Relaxed structures: AlY on amorphous HfO2

The learned potential PET-MAD made the oxide and the electrode by melting and quenching. DFT then relaxed the atoms toward forces of 0.1 eV/Å.

A periodic stack of oxide and electrode (Al25Hf42O84Y24), relaxed in r2SCAN:
175
Lattice="10.5 0 0 0 10.5 0 0 0 26.8228" pbc="T T T"
O 9.767 0.313 0.165
O 6.836 0.979 0.215
O 6.163 5.015 0.191
Hf 2.858 1.926 0.26
O 4.066 3.628 0.251
O 1.531 5.887 0.355
Hf 6.238 2.923 0.843
O 8.264 3.52 0.784
Hf 5.377 10.337 0.909
O 1.399 8.456 1.007
Hf 5.709 6.968 1.106
O 4.177 8.663 1.064
O 9.693 5.557 1.195
O 3.836 6.244 1.325
O 6.839 8.871 1.269
O 9.467 8.33 1.388
O 2.107 0.511 1.549
Hf 10.318 3.618 1.54
O 4.632 1.653 1.651
Hf 0.176 10.063 1.747
O 1.983 3.069 1.812
O 7.336 6.263 2.114
Hf 0.464 6.898 2.061
Hf 3.472 4.506 2.25
O 10.323 1.738 2.447
O 5.473 4.199 2.427
O 6.999 2.235 2.818
O 8.752 10.196 2.838
Hf 7.972 8.234 2.928
O 0.874 4.973 2.994
O 5.457 10.235 2.98
Hf 3.802 8.906 3.241
O 5.448 7.651 3.345
Hf 1.958 1.53 3.401
O 2.183 7.561 3.354
Hf 7.105 4.589 3.572
O 8.979 3.671 3.719
O 9.616 7.215 3.714
O 0.927 10.138 3.718
Hf 8.674 1.417 3.81
O 3.549 2.848 3.83
Hf 5.306 1.601 3.89
O 3.518 5.374 4.036
O 3.435 0.288 4.234
Hf 0.237 4.234 4.745
O 0.874 2.405 4.827
O 7.291 6.129 4.8
O 7.671 8.668 4.878
O 5.941 3.731 4.99
O 7.038 1.195 5.184
Hf 2.563 6.772 5.227
O 3.793 8.417 5.278
O 9.406 0.457 5.471
Hf 5.84 7.554 5.506
Hf 3.905 3.978 5.622
Hf 0.45 9.622 5.596
O 0.763 7.593 5.744
O 4.604 1.865 5.946
O 1.864 4.885 5.867
Hf 8.952 7.031 5.855
O 9.687 5.177 6.127
O 4.52 6.003 6.169
O 5.761 9.49 6.337
Hf 4.014 0.001 6.444
Hf 7.735 10.127 6.549
O 1.91 10.389 6.64
O 9.427 8.872 6.871
O 7.222 7.346 7.019
Y 6.49 2.778 7.122
Y 0.739 5.02 7.904
Al 4.585 5.532 7.997
Y 1.64 1.03 8.55
Al 3.199 3.541 8.795
Al 4.582 1.264 8.955
Al 9.382 2.367 8.993
Y 10.025 8.383 8.998
Y 6.748 7.326 9.161
Al 8.582 4.892 9.618
Y 7.18 0.303 10.125
Y 3.003 6.813 10.165
Al 4.163 9.606 10.478
Y 5.605 4.147 10.571
Y 0.943 3.89 11.147
Al 3.224 1.65 11.161
Al 8.351 2.795 11.408
Y 0.003 0.376 11.504
Al 8.486 8.528 11.546
Al 0.34 6.91 11.556
Y 8.268 5.659 12.536
Y 5.581 7.853 12.673
Al 4.884 0.321 12.796
Al 3.623 5.433 13.02
Y 2.509 8.765 13.086
Al 9.821 2.724 13.628
Y 6.319 2.78 13.655
Al 10.061 8.231 13.692
Y 2.575 2.375 13.967
Y 7.85 10.255 14.106
Al 0.47 0.195 14.407
Y 0.797 5.433 14.447
Al 6.01 5.595 14.712
Al 8.563 6.896 15.433
Al 8.492 4.212 15.45
Y 4.539 0.18 15.871
Al 4.553 3.504 16.032
Al 6.119 8.037 15.975
Y 3.458 6.465 16.291
Al 6.907 2.129 16.522
Y 0.346 8.845 16.701
Y 10.024 1.897 16.795
Al 2.091 3.531 16.904
Al 7.667 10.162 17.146
Y 6.56 5.123 17.69
Al 8.195 7.716 17.838
Y 10.213 5.487 17.893
Al 2.275 0.712 18.024
Y 5.504 8.886 18.925
O 2.411 1.163 19.914
Hf 0.932 2.548 19.892
O 6.761 4.874 19.859
O 10.052 5.95 20.014
Hf 8.016 6.356 20.583
O 6.924 8.044 20.558
O 5.191 10.155 20.775
O 9.885 1.994 20.898
O 1.648 4.098 20.899
O 4.351 2.858 21.287
Hf 3.723 0.9 21.444
Hf 5.999 4.049 21.56
Hf 0.763 5.894 21.673
O 8.739 9.877 21.823
O 2.809 6.123 22.142
Hf 6.643 9.379 22.05
O 7.636 3.2 22.207
O 6.908 5.708 22.235
O 9.317 6.087 22.361
Hf 8.885 1.379 22.462
O 2.784 9.768 22.486
O 0.837 7.834 22.566
Hf 2.858 3.862 22.701
O 2.429 1.898 22.838
O 6.949 0.758 22.858
O 5.059 8.166 23.092
Hf 2.899 7.842 23.22
O 4.791 4.432 23.262
O 0.886 4.632 23.284
Hf 9.758 8.879 23.317
O 7.744 8.211 23.42
O 4.652 0.797 23.506
Hf 8.432 4.702 23.496
O 10.443 0.331 23.609
O 9.304 2.789 24.025
Hf 2.896 0.317 24.289
Hf 6.285 7.451 24.554
O 6.963 5.39 24.717
Hf 6.227 0.923 24.825
O 2.089 6.655 24.817
O 2.858 3.958 24.853
O 8.276 0.479 24.998
O 2.875 8.944 25.047
O 9.523 5.294 25.195
Hf 10.109 1.467 25.329
Hf 4.879 4.54 25.322
Hf 1.084 4.971 25.313
O 9.644 8.581 25.253
O 6.054 2.863 25.463
O 6.244 9.4 25.51
O 1.648 1.217 25.598
O 4.69 6.698 25.717
O 4.208 0.721 26.061
O 7.411 7.312 26.358
Hf 8.275 9.374 26.425
O 0.373 3.228 26.471
Hf 2.757 7.486 26.623
Hf 8.164 5.454 26.712

A periodic stack of oxide and electrode (Al25Hf42O84Y24), relaxed in r2SCAN:
175
Lattice="10.5 0 0 0 10.5 0 0 0 25.449" pbc="T T T"
O 5.207 3.28 0.097
O 0.554 9.072 0.245
O 9.274 0.475 0.34
O 3.01 7.32 0.256
Hf 0.88 0.592 0.544
O 6.462 5.413 0.514
Hf 4.351 5.603 0.501
O 9.096 7.266 0.465
Hf 7.409 3.618 0.622
Hf 7.033 7.371 0.838
O 7.531 9.367 0.918
Hf 3.471 2.699 1.042
Hf 0.728 7.285 1.175
O 4.875 0.249 1.317
O 1.314 2.955 1.491
Hf 3.915 8.892 1.584
O 7.024 1.534 1.652
O 2.356 10.257 1.771
O 5.141 7.13 1.925
O 3.684 4.546 2.044
O 8.527 3.887 2.17
Hf 8.585 0.414 2.345
O 0.124 0.583 2.462
O 2.286 7.85 2.575
O 0.588 5.785 2.654
O 7.625 7.096 2.745
O 4.01 2.169 2.901
O 10.289 8.298 2.909
O 6.012 4.686 3.217
Hf 5.474 0.717 3.286
Hf 0.511 3.651 3.352
O 4.516 9.334 3.469
Hf 1.317 9.755 3.535
O 7.28 10.13 3.692
O 8.838 1.921 3.778
Hf 5.935 6.601 3.903
Hf 7.702 3.779 4.044
Hf 9.344 6.718 3.998
Hf 4.29 3.867 4.064
Hf 2.086 6.462 4.102
O 2.17 4.37 4.169
O 6.104 2.423 4.336
O 9.599 4.604 4.376
O 4.055 5.997 4.543
O 2.654 0.453 4.628
O 0.782 2.344 4.853
O 7.563 5.805 4.927
O 2.203 8.398 5.026
O 10.441 10.243 5.146
O 0.473 6.636 5.276
O 8.774 8.144 5.336
O 5.391 0.313 5.435
O 5.717 8.021 5.476
Hf 3.88 9.439 5.596
Hf 9.543 1.494 5.67
Hf 7.268 9.37 5.654
O 3.865 2.89 5.903
O 8.082 3.095 6.058
Hf 2.192 1.68 6.231
Hf 6.156 2.142 6.458
Y 0.329 8.463 6.515
O 7.825 0.584 6.63
Y 7.814 5.131 7.038
O 2.6 10.337 7.02
O 0.309 1.711 7.23
Y 4.37 4.67 7.502
Al 5.511 7.868 7.509
Al 8.779 7.542 8.609
Y 3.083 9.394 8.907
Y 7.34 10.197 8.909
Al 4.772 1.667 9.148
Y 10.165 2.096 9.249
Al 6.712 3.51 9.207
Al 2.382 3.408 9.322
Y 1.184 6.365 9.582
Al 10.438 9.316 9.743
Y 5.958 6.697 10.161
Al 8.804 4.722 10.418
Al 4.577 3.928 10.714
Al 5.153 10.028 10.992
Al 9.062 7.286 11.175
Al 0.845 4.069 11.429
Al 9.106 0.413 11.544
Y 2.589 1.283 11.49
Y 6.601 1.892 11.806
Al 3.411 8.418 11.866
Al 9.302 2.973 12.524
Y 3.028 5.633 12.712
Y 7.284 8.828 12.839
Y 0.609 9.169 12.849
Y 6.797 5.054 12.952
Al 4.234 3.009 13.319
Y 10.198 5.952 13.786
Al 5.162 7.365 14.267
Y 4.28 10.481 14.348
Y 1.319 2.699 14.365
Y 8.678 0.814 14.646
Al 2.367 7.819 14.739
Al 6.189 2.721 14.996
Al 8.687 3.711 15.127
Al 4.728 4.962 15.256
Al 9.345 8.521 15.358
Al 2 5.236 15.823
Al 6.53 9.049 15.848
Y 7.494 6.131 16.314
Y 1.358 10.242 16.326
Al 0.213 6.907 16.96
Y 4.144 7.394 17.208
Y 3.676 3.048 17.307
Al 4.749 0.035 17.424
Y 7.322 2.135 17.757
Y 10.397 3.71 17.8
O 1.161 10.492 18.459
O 3.599 5.026 18.61
O 2.65 7.771 19.04
O 8.928 8.211 19.03
Hf 1.88 5.938 19.177
Hf 0.561 8.733 19.231
O 3.737 2.183 19.347
O 5.151 7.293 19.324
O 0.951 2.607 19.449
Hf 5.422 5.264 19.395
O 7.687 0.894 19.507
O 6.346 3.302 19.476
Hf 2.213 1.026 19.918
O 9.339 4.135 19.865
Hf 5.496 1.212 20.06
Hf 9.033 6.376 20.158
Hf 4.183 8.803 20.287
Hf 8.045 9.473 20.283
O 6.01 9.75 20.452
O 7.103 5.54 20.589
O 0.433 7.153 20.619
O 2.078 9.432 20.712
O 1.922 4.83 20.866
O 9.995 9.669 20.901
Hf 7.709 3.634 21.153
O 3.916 0.515 21.294
Hf 0.423 3.438 21.25
O 4.623 5.437 21.34
O 7.78 7.726 21.362
O 1.542 1.705 21.783
O 6.434 2.101 21.766
O 9.211 2.49 22.043
O 9.278 5.287 22.048
O 4.898 8.09 22.174
Hf 6.27 6.534 22.309
Hf 0.85 8.786 22.302
Hf 2.982 5.096 22.624
O 3.781 3.117 22.84
O 2.269 7.066 22.783
O 6.801 4.474 22.905
Hf 3.05 1.117 23.065
O 1.153 4.12 23.105
Hf 5.649 2.869 23.449
O 9.995 7.747 23.379
O 2.511 9.638 23.44
O 10.365 10.262 23.474
Hf 9.087 1.347 23.679
Hf 3.725 8.05 23.827
O 7.741 10.182 23.783
O 4.98 0.922 23.898
Hf 9.179 5.975 23.944
O 4.579 6.062 23.872
O 7.406 7.045 24.059
O 0.141 2.107 24.639
O 7.326 2.098 24.57
Hf 9.151 9.046 24.746
O 9.02 4.205 24.958
O 2.579 1.49 25.082
Hf 0.844 3.936 25.078
O 2.841 4.387 25.112
O 0.492 5.905 25.13
O 5.209 8.746 25.22
Hf 6.312 0.233 25.276

A periodic stack of oxide and electrode (Al25Hf42O84Y24), relaxed in r2SCAN:
175
Lattice="10.5 0 0 0 10.5 0 0 0 26.3018" pbc="T T T"
Hf 8.824 9.001 0.088
Hf 5.773 6.539 0.327
O 2.113 0.139 0.555
O 7.074 8.274 0.84
O 4.621 10.354 0.842
O 1.785 5.305 0.952
O 10.005 7.58 0.997
O 2.054 7.832 1.035
O 7.083 0.561 1.199
O 2.375 2.763 1.242
O 7.14 5.311 1.331
O 9.698 4.735 1.446
O 4.547 7.823 1.522
O 10.393 2.036 1.571
O 4.833 2.29 1.602
O 4.463 5.189 1.551
O 9.526 9.887 1.798
Hf 3.104 0.991 2.169
Hf 0.897 3.843 2.196
Hf 3.034 6.521 2.312
Hf 6.027 9.498 2.29
Hf 8.637 1.243 2.366
Hf 5.785 3.826 2.542
O 7.681 3.061 2.653
Hf 0.114 8.433 2.824
O 1.606 9.881 3.092
Hf 8.536 5.167 3.176
O 1.254 6.841 3.343
O 4.464 10.437 3.367
O 2.433 4.63 3.534
O 7.485 10.423 3.547
O 10.192 4.077 3.833
O 6.524 5.348 3.85
O 9.105 7.015 3.771
O 2.199 1.846 3.949
O 5.894 8.326 4.036
O 4.942 3.118 4.156
O 3.634 7.052 4.2
O 9.618 1.374 4.269
O 10.041 9.337 4.726
Hf 1.136 0.24 4.88
Hf 3.275 3.308 5.064
Hf 1.999 6.079 5.136
Hf 5.515 6.578 5.137
Hf 4.691 9.629 5.271
Hf 8.227 0.195 5.378
Hf 10.105 3.068 5.569
O 6.138 0.407 5.79
Hf 9.249 7.527 5.826
O 3.849 5.22 5.937
O 2.802 10.166 5.869
O 1.361 4.172 5.99
O 0.722 7.223 6
O 7.299 6.651 6.244
O 5.038 8.071 6.493
O 0.531 1.296 6.563
O 8.213 1.903 6.572
O 8.242 9.133 6.596
O 3.853 2.379 6.778
O 6.013 3.932 7.098
Hf 6.082 1.957 7.163
Y 7.969 4.814 7.388
Al 0.561 4.478 7.878
Y 2.762 0.771 7.952
Y 6.661 8.266 8.038
Y 4.113 4.362 8.19
Y 9.586 1.748 8.548
Al 9.827 6.814 8.76
Al 0.91 8.78 9.679
Al 1.851 5.983 9.849
Al 1.513 3.08 9.921
Al 3.85 8.818 10.025
Y 5.864 0.674 10.14
Al 7.013 3.417 10.216
Al 7.563 6.126 10.183
Al 9.71 4.528 10.296
Al 9.117 9.971 10.666
Al 4.04 2.996 11.06
Y 1.931 0.56 11.311
Al 6.891 8.542 11.278
Y 4.827 6.067 11.379
Al 9.823 2.264 11.693
Y 9.93 7.133 11.891
Al 2.312 7.81 11.977
Y 1.779 4.392 12.65
Y 7.912 4.473 13.054
Y 7.713 0.751 13.198
Y 4.396 9.538 13.309
Y 0.49 9.599 14.041
Al 2.381 1.395 14.214
Y 4.945 2.89 14.253
Al 5.394 5.907 14.38
Y 7.547 8.029 14.404
Y 10.214 2.638 14.821
Al 9.868 6.11 14.766
Y 2.465 6.849 14.979
Al 5.944 0.147 15.826
Al 7.51 2.414 16.028
Al 8.735 0.01 16.096
Al 2.518 3.138 16.214
Al 5.026 7.872 16.265
Al 4.453 5.022 16.662
Al 0.625 5.003 16.812
Y 2.882 10.292 16.781
Y 7.671 5.288 17.049
Y 10.283 8.044 17.239
Al 7.321 8.405 17.364
Y 10.422 2.143 18.123
Y 5.099 2.48 18.146
Y 2.839 6.989 18.426
O 0.614 7.722 19.307
O 7.996 5.231 19.388
O 3.201 8.866 19.61
O 3.543 3.416 19.745
O 0.989 1.299 19.913
O 4.821 0.709 20.014
Hf 7.355 7.016 19.996
Hf 1.246 9.621 19.975
O 9.807 3.168 20.08
O 6.99 9.011 20.245
O 5.338 6.91 20.307
Hf 2.916 1.691 20.378
O 6.05 3.532 20.385
O 2.491 5.884 20.503
Hf 4.402 5.03 20.642
Hf 4.932 9.127 20.589
O 9.906 10.088 20.812
O 7.889 1.725 20.856
Hf 8.07 3.846 20.9
Hf 0.67 6.559 20.962
O 8.918 7.469 21.404
Hf 10.072 1.634 21.471
Hf 5.943 1.724 21.473
O 2.384 0.083 21.675
Hf 8.241 9.479 21.805
O 1.254 8.161 21.854
O 6.2 10.306 22.143
O 4.025 2.07 22.153
O 7.425 5.306 22.325
O 4.236 8.616 22.429
O 1.266 2.579 22.492
O 4.698 4.877 22.536
O 10.351 5.547 22.529
O 9.205 3.094 22.695
O 8.932 0.521 22.951
O 6.555 2.619 23.216
Hf 2.336 9.189 23.183
O 7.413 8.285 23.38
Hf 8.681 6.544 23.524
Hf 2.838 1.629 23.711
Hf 0.34 3.967 23.836
Hf 6.117 4.506 23.863
Hf 5.675 9.275 23.88
O 1.344 0.273 24.183
Hf 8.207 1.883 24.285
O 3.831 10.282 24.391
O 1.872 5.207 24.73
O 6.646 0.309 24.807
O 9.721 7.969 24.81
O 2.1 8.065 24.844
O 1.708 2.75 25.036
O 4.2 2.492 25.089
O 9.85 5.506 25.063
O 7.215 5.999 25.062
O 9.756 2.889 25.328
O 4.978 8.007 25.295
O 4.798 5.136 25.38
O 9.325 0.374 25.65
Hf 0.814 6.817 25.838
O 7.009 2.962 25.885
Hf 0.578 1.256 26.034
Hf 3.093 4.13 25.993
Hf 8.404 4.486 26.126
Hf 5.655 1.452 26.214
Hf 3.377 8.959 26.294
